Relaxed structures from a DFT study of the gas-phase protolysis RhCl3 + HI → RhCl2I + HCl

They can include metastable forms and fragments. Learned potentials proposed many of the starting structures.

The products' complex (3 Cl, 1 H, 1 I and 1 Rh atoms, singlet), relaxed in ωB97X-D3(BJ):
6
pbc="F F F"
Rh -0.403 0.344 0.575
Cl -0.366 -1.698 -0.244
Cl 2.06 0.275 0.352
Cl -2.535 0.424 1.065
I -0.702 1.558 -1.567
H 1.947 -0.902 -0.181

The reactants' complex (3 Cl, 1 H, 1 I and 1 Rh atoms, singlet), relaxed in ωB97X-D3(BJ):
6
pbc="F F F"
Rh -0.128 -0.635 0.265
Cl 0.957 -0.563 -1.634
Cl -0.301 -2.829 0.344
Cl -2.227 -0.213 -0.236
I 0.055 2.021 0.528
H 1.644 2.218 0.734
